Relaxed structures: Fm-3m NiO(100) on Fm-3m LiF(100)

1 cell of NiO(100) on 2 of LiF(100), with [011] along [011]; the film is strained by −4.3% and −4.5% in the plane and +2.6% along its normal. The learned potential PET-MAD placed the film on the substrate, for up to three pairs of terminations. DFT then relaxed up to 6 Å on each side of the interface, with the rest of the substrate held and the rest of the film rigid, and the same atoms of each slab alone.

The interface (18 F, 18 Li, 18 Ni and 18 O atoms), relaxed in r2SCAN+rVV10:
72
Lattice="2.8046 0 0 0 5.6093 0 0 0 50.4" pbc="T T F"
F 1.407 1.402 7.568
F 1.407 4.207 7.568
Li 0.002 2.803 7.65
Li 0.002 5.607 7.65
F 0.003 0 9.594
Li 1.407 1.404 9.583
F 0.003 2.804 9.594
Li 1.407 4.209 9.583
Li 0 0 11.583
F 1.402 1.402 11.583
Li 0 2.805 11.583
F 1.402 4.207 11.583
F 0 0 13.566
Li 1.402 1.402 13.566
F 0 2.805 13.566
Li 1.402 4.207 13.566
Li 0 0 15.55
F 1.402 1.402 15.55
Li 0 2.805 15.55
F 1.402 4.207 15.55
F 0 0 17.533
Li 1.402 1.402 17.533
F 0 2.805 17.533
Li 1.402 4.207 17.533
F 1.402 1.402 19.521
Li 0 2.804 19.527
F 1.402 4.206 19.521
Li 0 5.609 19.527
Li 1.403 1.401 21.51
F 0 2.803 21.517
Li 1.403 4.205 21.51
F 0 5.607 21.516
F 1.403 1.398 23.49
F 1.403 4.203 23.49
Li 0.001 2.8 23.554
Li 0.001 5.605 23.554
O 0.001 2.795 25.643
O 0.001 5.6 25.643
Ni 1.404 1.393 25.67
Ni 1.404 4.198 25.67
Ni 0.002 0.005 27.775
O 1.404 1.407 27.779
Ni 0.002 2.809 27.775
O 1.404 4.212 27.779
O 0.002 0.012 29.913
Ni 1.405 1.415 29.915
O 0.002 2.817 29.913
Ni 1.405 4.219 29.915
Ni 0.003 0.023 32.049
O 1.405 1.425 32.049
Ni 0.003 2.827 32.049
O 1.405 4.23 32.049
O 0.003 0.028 34.177
Ni 1.405 1.43 34.177
O 0.003 2.832 34.177
Ni 1.405 4.234 34.177
Ni 0.003 0.033 36.305
O 1.405 1.435 36.305
Ni 0.003 2.837 36.305
O 1.405 4.239 36.305
O 0.001 0.032 38.45
O 0.002 2.837 38.449
Ni 1.404 1.435 38.47
Ni 1.404 4.239 38.47
Ni 0.002 0.031 40.627
O 1.404 1.434 40.607
Ni 0.002 2.837 40.626
O 1.405 4.239 40.607
O 2.803 0.034 42.792
Ni 1.401 1.434 42.786
O 2.803 2.837 42.792
Ni 1.401 4.24 42.786

The strained slab of Fm-3m NiO(100) alone (18 Ni and 18 O atoms), relaxed in r2SCAN+rVV10:
36
Lattice="2.8046 0 0 0 5.6093 0 0 0 30.24" pbc="T T F"
Ni 1.403 1.388 6.588
O 0.001 2.793 6.578
Ni 1.403 4.193 6.588
O 0.001 5.598 6.578
Ni 0.002 0.001 8.685
O 1.404 1.404 8.7
Ni 0.002 2.806 8.685
O 1.404 4.209 8.7
O 0.002 0.001 10.846
Ni 1.405 1.404 10.84
O 0.002 2.806 10.846
Ni 1.405 4.208 10.84
Ni 0.003 0.001 12.991
O 1.406 1.403 12.991
Ni 0.003 2.805 12.991
O 1.406 4.208 12.991
O 0.003 0.006 15.119
Ni 1.406 1.408 15.119
O 0.003 2.81 15.119
Ni 1.406 4.213 15.119
Ni 0.003 0.011 17.247
O 1.406 1.413 17.247
Ni 0.003 2.815 17.247
O 1.406 4.218 17.247
O 0.002 0.01 19.392
Ni 1.405 1.413 19.412
O 0.002 2.816 19.391
Ni 1.404 4.217 19.412
O 1.405 1.412 21.549
O 1.405 4.217 21.549
Ni 0.003 0.009 21.569
Ni 0.002 2.815 21.568
O 2.804 0.012 23.733
Ni 1.402 1.413 23.728
O 2.804 2.815 23.733
Ni 1.401 4.219 23.728
